Relaxed structures: Zn0.0625Cd0.9375Se/Hg0.1875Cd0.125Mg0.6875Se on Zn0.5625Cd0.4375Se(001)

Each layer is strained to the substrate's lattice, and an alloy is one quasirandom cell.

Bulk Zn0.0625Cd0.9375Se, strained in its (001) plane (Zn0.0625Cd0.9375Se), relaxed in r2SCAN+rVV10:
{"group": "P-4m2", "cell": {"a": 8.276, "c": 12.84}, "sites": [["Cd", "1a", 0, 0, 0], ["Cd", "1c", 0.5, 0.5, 0.5], ["Cd", "1d", 0, 0, 0.5], ["Cd", "2g", 0, 0.5, 0.0004], ["Cd", "2g", 0, 0.5, 0.4997], ["Cd", "8l", 0.2518, 0.2541, 0.2471], ["Se", "4j", 0, 0.2498, 0.8749], ["Se", "4j", 0, 0.251, 0.3726], ["Se", "4k", 0.2502, 0.5, 0.6255], ["Se", "4k", 0.2635, 0.5, 0.1161], ["Zn", "1b", 0.5, 0.5, 0]]}

Bulk Hg0.1875Cd0.125Mg0.6875Se, strained in its (001) plane (2 Cd, 3 Hg, 11 Mg and 16 Se atoms), relaxed in r2SCAN+rVV10:
32
Lattice="8.276 0 0 0 8.276 0 0 0 12.3908" pbc="T T T"
Mg 4.139 4.14 0.808
Mg 8.275 4.14 0.808
Hg 4.145 8.26 0.761
Hg 8.27 8.258 0.77
Se 2.069 4.134 2.311
Se 6.207 4.142 2.313
Se 2.073 8.272 2.437
Se 6.204 8.275 2.452
Mg 2.068 2.105 3.879
Mg 6.207 2.115 3.88
Mg 2.068 6.164 3.878
Mg 6.208 6.165 3.879
Se 0 2.128 5.383
Se 4.138 2.154 5.382
Se 4.141 6.115 5.371
Se 8.273 6.144 5.374
Hg 4.157 8.268 6.934
Cd 8.261 8.27 6.932
Mg 4.141 4.14 6.993
Mg 8.271 4.139 6.952
Se 2.059 4.206 8.454
Se 6.216 4.155 8.49
Se 6.228 0.005 8.616
Se 2.053 8.231 8.564
Mg 6.207 2.121 10.042
Cd 2.065 2.111 10.062
Mg 2.068 6.181 10.077
Mg 6.207 6.18 10.074
Se 4.193 2.145 11.611
Se 8.217 2.142 11.617
Se 0 6.121 11.578
Se 4.138 6.118 11.574

A superlattice of the two layers (24 Cd, 5 Hg, 17 Mg, 48 Se and 2 Zn atoms), relaxed in r2SCAN:
96
Lattice="8.276 0 0 0 8.276 0 0 0 37.8459" pbc="T T T"
Cd 4.137 0.001 0.738
Cd 0.002 4.136 0.75
Zn 0.002 0.004 0.761
Cd 4.136 4.134 0.757
Se 1.965 0 2.246
Se 6.313 -0.001 2.243
Se 2.07 4.135 2.372
Se 6.206 4.135 2.368
Cd 2.055 2.031 3.942
Cd 6.222 2.031 3.938
Cd 2.055 6.241 3.939
Cd 6.222 6.241 3.937
Se -0.001 2.063 5.583
Se 4.139 2.057 5.56
Se 0 6.208 5.582
Se 4.139 6.214 5.559
Cd 0 4.135 7.206
Cd 4.139 4.135 7.203
Cd 0 8.272 7.205
Cd 4.139 8.273 7.2
Se 2.061 4.136 8.847
Se 6.216 4.136 8.847
Se 2.068 8.274 8.822
Se 6.209 8.274 8.823
Cd 2.035 2.051 10.466
Cd 6.241 2.051 10.466
Cd 2.035 6.221 10.466
Cd 6.241 6.221 10.467
Se 4.138 2.064 12.04
Se 4.138 6.209 12.041
Se 0 1.953 12.155
Se 0 6.32 12.155
Cd 0 4.137 13.638
Cd 4.138 4.136 13.649
Zn -0.001 8.274 13.66
Cd 4.138 8.275 13.67
Se 6.32 -0.001 15.163
Se 1.956 8.275 15.161
Se 2.068 4.136 15.258
Se 6.209 4.136 15.259
Cd 2.047 2.037 16.842
Cd 6.229 2.038 16.845
Cd 2.047 6.236 16.84
Cd 6.229 6.236 16.842
Se 4.137 2.112 18.449
Se 4.137 6.158 18.449
Se 0.001 2.123 18.496
Se 0.001 6.145 18.496
Mg 4.135 4.134 20.026
Mg 0.003 4.133 20.066
Hg 0.002 8.27 20.078
Hg 4.137 8.271 20.053
Se 6.197 4.135 21.55
Se 2.079 4.136 21.56
Se 2.078 0.003 21.743
Se 6.199 0.007 21.736
Mg 6.208 2.126 23.145
Mg 2.067 6.156 23.144
Mg 6.209 6.157 23.128
Mg 2.068 2.121 23.152
Se 4.141 2.162 24.647
Se 4.146 6.11 24.628
Se 8.268 6.136 24.637
Se 8.273 2.143 24.654
Mg 8.262 4.146 26.237
Hg 4.156 8.266 26.192
Cd 8.262 8.271 26.196
Mg 4.151 4.144 26.255
Se 2.065 4.215 27.714
Se 6.209 4.141 27.765
Se 2.056 8.237 27.837
Se 6.224 8.273 27.886
Cd 2.07 2.126 29.334
Mg 6.199 2.107 29.319
Mg 2.075 6.182 29.345
Mg 6.202 6.169 29.334
Se 4.14 6.099 30.847
Se 8.275 6.107 30.828
Se 4.194 2.171 30.897
Se 8.214 2.163 30.88
Hg 4.147 8.258 32.4
Hg 8.268 8.257 32.391
Mg 4.143 4.152 32.517
Mg 8.271 4.152 32.477
Se 2.046 4.141 34.003
Se 6.229 4.147 34.017
Se 2.063 8.272 34.058
Se 6.212 8.268 34.08
Mg 2.035 2.077 35.528
Mg 6.24 2.081 35.536
Mg 2.035 6.198 35.536
Mg 6.24 6.196 35.552
Se 4.135 2.078 36.965
Se 4.133 6.196 36.974
Se 0.002 1.958 37.093
Se 0.004 6.319 37.101
